Relaxed structures from a DFT study of the reaction As2(g) → As2* (adsorption of a growth species) on clean GaAs(111)B-2×2

They can include metastable forms and reference structures, such as a clean host or a free molecule. Learned potentials proposed many of the starting structures, and made any amorphous part.

A slab (As48Ga36H18), relaxed in r2SCAN+rVV10 with the first 45 atoms held:
102
Lattice="13.834 0 0 6.917 11.9806 0 0 0 27.5" pbc="T T F"
H 3.171 0.087 6
H 5.406 1.204 6
H 12.173 2.704 6
H 10.088 4.08 6
H 12.323 5.197 6
H 5.256 6.697 6
H 17.005 8.073 6
H 5.406 9.191 6
H 12.173 10.691 6
As 4.611 0 6.51
As 11.528 3.994 6.51
As 4.611 7.987 6.51
H 11.528 0 7.4
H 1.153 1.997 7.4
H 8.07 1.997 7.4
H 4.611 3.994 7.4
H 8.07 5.99 7.4
H 14.987 5.99 7.4
H 11.528 7.987 7.4
H 8.07 9.984 7.4
H 14.987 9.984 7.4
Ga 4.611 0 8.97
Ga 11.528 0 8.97
Ga 1.153 1.997 8.97
Ga 8.07 1.997 8.97
Ga 4.611 3.994 8.97
Ga 11.528 3.994 8.97
Ga 8.07 5.99 8.97
Ga 14.987 5.99 8.97
Ga 4.611 7.987 8.97
Ga 11.528 7.987 8.97
Ga 8.07 9.984 8.97
Ga 14.987 9.984 8.97
As 0 0 9.785
As 6.917 0 9.785
As 3.458 1.997 9.785
As 10.375 1.997 9.785
As 6.917 3.994 9.785
As 13.834 3.994 9.785
As 3.459 5.99 9.785
As 10.376 5.99 9.785
As 6.917 7.987 9.785
As 13.834 7.987 9.785
As 10.376 9.984 9.785
As 17.293 9.984 9.785
Ga 13.782 0 12.199
Ga 3.5 2.019 12.224
Ga 10.417 1.976 12.224
Ga 6.866 3.994 12.199
Ga 3.5 5.969 12.224
Ga 10.417 6.012 12.224
Ga 13.783 7.988 12.199
Ga 10.417 9.963 12.224
Ga 17.334 10.006 12.224
Ga 6.896 0 12.27
Ga 13.813 3.994 12.27
Ga 6.896 7.987 12.27
As 2.3 0 12.835
As 9.217 3.994 12.835
As 16.134 7.987 12.835
As 9.23 0 13.077
As 5.771 2.005 13.129
As 12.688 1.988 13.13
As 2.313 3.994 13.077
As 5.771 5.982 13.129
As 12.688 5.999 13.129
As 9.23 7.987 13.077
As 5.771 9.992 13.129
As 12.688 9.975 13.129
Ga 2.307 0.001 15.192
Ga 9.224 3.995 15.192
Ga 16.141 7.989 15.191
Ga 9.404 0 15.579
Ga 12.59 1.84 15.613
Ga 5.675 2.154 15.612
Ga 2.487 3.994 15.578
Ga 5.673 5.834 15.612
Ga 12.591 6.147 15.612
Ga 9.404 7.987 15.579
Ga 12.59 9.828 15.613
Ga 19.509 10.141 15.612
As 4.528 0 16.187
As 1.196 1.926 16.179
As 8.114 2.069 16.179
As 11.445 3.994 16.187
As 8.113 5.92 16.179
As 15.031 6.062 16.178
As 18.362 7.988 16.187
As 15.029 9.913 16.179
As 8.114 10.056 16.178
As 11.518 0 16.764
As 4.601 3.993 16.764
As 11.518 7.986 16.764
As 3.739 0.001 18.504
As 1.59 1.244 18.499
As 8.508 2.751 18.499
As 10.657 3.994 18.504
As 8.507 5.237 18.498
As 15.426 6.744 18.498
As 17.575 7.987 18.504
As 15.426 9.23 18.498
As 8.507 10.738 18.498

A slab (As50Ga36H18), relaxed in r2SCAN+rVV10 with the first 45 atoms held:
104
Lattice="13.834 0 0 6.917 11.9806 0 0 0 27.5" pbc="T T F"
H 3.171 0.087 6
H 5.406 1.204 6
H 12.173 2.704 6
H 10.088 4.08 6
H 12.323 5.197 6
H 5.256 6.697 6
H 17.005 8.073 6
H 5.406 9.191 6
H 12.173 10.691 6
As 4.611 0 6.51
As 11.528 3.994 6.51
As 4.611 7.987 6.51
H 11.528 0 7.4
H 1.153 1.997 7.4
H 8.07 1.997 7.4
H 4.611 3.994 7.4
H 8.07 5.99 7.4
H 14.987 5.99 7.4
H 11.528 7.987 7.4
H 8.07 9.984 7.4
H 14.987 9.984 7.4
Ga 4.611 0 8.97
Ga 11.528 0 8.97
Ga 1.153 1.997 8.97
Ga 8.07 1.997 8.97
Ga 4.611 3.994 8.97
Ga 11.528 3.994 8.97
Ga 8.07 5.99 8.97
Ga 14.987 5.99 8.97
Ga 4.611 7.987 8.97
Ga 11.528 7.987 8.97
Ga 8.07 9.984 8.97
Ga 14.987 9.984 8.97
As 0 0 9.785
As 6.917 0 9.785
As 3.458 1.997 9.785
As 10.375 1.997 9.785
As 6.917 3.994 9.785
As 13.834 3.994 9.785
As 3.459 5.99 9.785
As 10.376 5.99 9.785
As 6.917 7.987 9.785
As 13.834 7.987 9.785
As 10.376 9.984 9.785
As 17.293 9.984 9.785
Ga 3.485 2.018 12.218
Ga 10.407 1.993 12.223
Ga 6.877 3.996 12.204
Ga 3.513 5.964 12.233
Ga 10.411 6.004 12.229
Ga 13.791 7.999 12.194
Ga 10.416 9.949 12.233
Ga 17.33 9.999 12.225
Ga 20.708 11.979 12.201
Ga 6.871 0.001 12.255
Ga 13.822 4.014 12.257
Ga 6.899 7.981 12.277
As 16.14 7.981 12.847
As 9.218 11.972 12.847
As 9.218 3.992 12.888
As 9.209 0.002 13.031
As 5.75 2.007 13.097
As 12.694 2.004 13.089
As 2.312 3.993 13.086
As 12.695 6.016 13.099
As 9.226 7.974 13.105
As 12.688 9.974 13.139
As 19.603 9.994 13.138
As 5.784 5.978 13.156
Ga 16.154 7.966 15.206
Ga 9.237 11.958 15.205
Ga 9.237 3.969 15.263
Ga 16.162 11.959 15.511
Ga 12.69 1.97 15.553
Ga 5.663 2.127 15.564
Ga 2.5 3.998 15.593
Ga 12.622 6.144 15.567
Ga 9.415 7.937 15.62
Ga 12.584 9.817 15.629
Ga 19.569 10.036 15.629
Ga 5.712 5.799 15.652
As 1.234 1.91 16.204
As 8.055 2.038 16.166
As 11.499 4.03 16.179
As 15.043 6.055 16.204
As 18.368 7.949 16.224
As 15.029 9.876 16.205
As 8.143 10.032 16.218
As 11.447 11.967 16.21
As 8.142 5.87 16.307
As 11.488 0.057 16.426
As 4.615 3.956 16.768
As 11.544 7.955 16.77
As 3.742 0.008 18.531
As 1.552 1.221 18.532
As 7.944 2.601 18.539
As 15.416 6.751 18.526
As 17.584 7.979 18.541
As 15.475 9.261 18.533
As 8.508 10.729 18.537
As 11.067 4.398 18.551
As 8.621 5.04 18.582
As 11.347 0.229 18.85
As 10.232 2.221 19.459

A slab (As50Ga36H18), relaxed in r2SCAN+rVV10 with the first 45 atoms held:
104
Lattice="13.834 0 0 6.917 11.9806 0 0 0 27.5" pbc="T T F"
H 3.171 0.087 6
H 5.406 1.204 6
H 12.173 2.704 6
H 10.088 4.08 6
H 12.323 5.197 6
H 5.256 6.697 6
H 17.005 8.073 6
H 5.406 9.191 6
H 12.173 10.691 6
As 4.611 0 6.51
As 11.528 3.994 6.51
As 4.611 7.987 6.51
H 11.528 0 7.4
H 1.153 1.997 7.4
H 8.07 1.997 7.4
H 4.611 3.994 7.4
H 8.07 5.99 7.4
H 14.987 5.99 7.4
H 11.528 7.987 7.4
H 8.07 9.984 7.4
H 14.987 9.984 7.4
Ga 4.611 0 8.97
Ga 11.528 0 8.97
Ga 1.153 1.997 8.97
Ga 8.07 1.997 8.97
Ga 4.611 3.994 8.97
Ga 11.528 3.994 8.97
Ga 8.07 5.99 8.97
Ga 14.987 5.99 8.97
Ga 4.611 7.987 8.97
Ga 11.528 7.987 8.97
Ga 8.07 9.984 8.97
Ga 14.987 9.984 8.97
As 0 0 9.785
As 6.917 0 9.785
As 3.458 1.997 9.785
As 10.375 1.997 9.785
As 6.917 3.994 9.785
As 13.834 3.994 9.785
As 3.459 5.99 9.785
As 10.376 5.99 9.785
As 6.917 7.987 9.785
As 13.834 7.987 9.785
As 10.376 9.984 9.785
As 17.293 9.984 9.785
Ga 13.781 0 12.2
Ga 3.502 2.02 12.225
Ga 10.419 1.973 12.227
Ga 6.867 3.996 12.201
Ga 3.501 5.966 12.227
Ga 10.414 6.003 12.224
Ga 13.793 7.985 12.199
Ga 10.414 9.969 12.223
Ga 17.332 10.006 12.227
Ga 6.904 0.013 12.263
Ga 13.815 3.99 12.269
Ga 6.88 7.986 12.263
As 2.299 0.002 12.839
As 9.217 3.988 12.846
As 16.139 7.984 12.846
As 9.217 7.986 13.049
As 9.231 0 13.086
As 5.77 2.008 13.131
As 12.69 1.987 13.136
As 2.313 3.991 13.084
As 5.771 5.98 13.138
As 12.688 5.998 13.119
As 5.769 9.994 13.131
As 12.695 9.984 13.103
Ga 2.308 -0.001 15.196
Ga 9.224 3.978 15.206
Ga 16.156 7.979 15.207
Ga 9.301 7.99 15.537
Ga 9.403 0.01 15.594
Ga 12.602 1.822 15.622
Ga 5.687 2.16 15.616
Ga 2.498 3.976 15.589
Ga 5.67 5.838 15.627
Ga 12.652 6.041 15.599
Ga 12.643 9.916 15.575
Ga 19.494 10.132 15.616
As 4.525 0.016 16.199
As 1.203 1.915 16.201
As 8.11 2.065 16.209
As 11.45 3.97 16.197
As 8.111 5.903 16.193
As 15.049 6.045 16.188
As 18.368 7.988 16.218
As 15.048 9.907 16.194
As 8.101 10.066 16.19
As 11.522 7.983 16.524
As 4.608 3.989 16.775
As 18.435 11.973 16.775
As 1.602 1.222 18.52
As 8.504 2.751 18.524
As 10.712 4.071 18.519
As 8.55 5.244 18.512
As 15.333 6.733 18.513
As 17.577 7.991 18.53
As 15.399 9.195 18.512
As 8.524 10.71 18.515
As 10.672 11.953 18.521
As 11.586 7.871 19.109
As 12.68 5.998 19.538

A slab (As50Ga36H18), relaxed in r2SCAN+rVV10 with the first 45 atoms held:
104
Lattice="13.834 0 0 6.917 11.9806 0 0 0 27.5" pbc="T T F"
H 3.171 0.087 6
H 5.406 1.204 6
H 12.173 2.704 6
H 10.088 4.08 6
H 12.323 5.197 6
H 5.256 6.697 6
H 17.005 8.073 6
H 5.406 9.191 6
H 12.173 10.691 6
As 4.611 0 6.51
As 11.528 3.994 6.51
As 4.611 7.987 6.51
H 11.528 0 7.4
H 1.153 1.997 7.4
H 8.07 1.997 7.4
H 4.611 3.994 7.4
H 8.07 5.99 7.4
H 14.987 5.99 7.4
H 11.528 7.987 7.4
H 8.07 9.984 7.4
H 14.987 9.984 7.4
Ga 4.611 0 8.97
Ga 11.528 0 8.97
Ga 1.153 1.997 8.97
Ga 8.07 1.997 8.97
Ga 4.611 3.994 8.97
Ga 11.528 3.994 8.97
Ga 8.07 5.99 8.97
Ga 14.987 5.99 8.97
Ga 4.611 7.987 8.97
Ga 11.528 7.987 8.97
Ga 8.07 9.984 8.97
Ga 14.987 9.984 8.97
As 0 0 9.785
As 6.917 0 9.785
As 3.458 1.997 9.785
As 10.375 1.997 9.785
As 6.917 3.994 9.785
As 13.834 3.994 9.785
As 3.459 5.99 9.785
As 10.376 5.99 9.785
As 6.917 7.987 9.785
As 13.834 7.987 9.785
As 10.376 9.984 9.785
As 17.293 9.984 9.785
Ga 13.791 0.001 12.198
Ga 3.5 2.021 12.225
Ga 10.411 1.985 12.224
Ga 6.863 3.993 12.202
Ga 3.502 5.971 12.227
Ga 10.419 6.011 12.227
Ga 13.779 7.988 12.202
Ga 10.418 9.96 12.225
Ga 17.328 9.996 12.224
Ga 6.889 0 12.268
Ga 13.82 4.008 12.264
Ga 6.902 7.974 12.263
As 2.303 0 12.84
As 9.212 3.997 12.847
As 16.129 7.984 12.847
As 9.227 0 13.062
As 5.768 2.005 13.135
As 12.693 1.999 13.104
As 2.314 3.995 13.08
As 5.77 5.981 13.138
As 12.687 6 13.139
As 9.231 7.986 13.08
As 5.776 9.982 13.103
As 12.686 9.976 13.136
Ga 2.304 0.001 15.197
Ga 9.207 4.003 15.207
Ga 16.124 7.98 15.208
Ga 9.283 0.002 15.553
Ga 12.643 1.931 15.575
Ga 5.655 2.152 15.622
Ga 2.487 4.009 15.583
Ga 5.682 5.831 15.627
Ga 12.6 6.149 15.629
Ga 9.404 7.973 15.583
Ga 12.571 9.828 15.623
Ga 19.56 10.049 15.574
As 4.514 0 16.207
As 1.212 1.932 16.192
As 8.092 2.073 16.187
As 11.43 4.005 16.204
As 8.112 5.925 16.211
As 15.029 6.056 16.212
As 18.347 7.975 16.203
As 15.008 9.91 16.186
As 8.13 10.05 16.191
As 11.515 -0.001 16.519
As 4.596 3.996 16.775
As 11.513 7.984 16.776
As 3.718 0 18.526
As 1.561 1.241 18.516
As 8.546 2.659 18.511
As 10.64 3.952 18.521
As 8.506 5.235 18.525
As 15.424 6.745 18.526
As 17.555 8.03 18.519
As 15.465 9.329 18.511
As 8.479 10.737 18.516
As 11.375 0.002 19.1
As 16.122 11.972 19.538
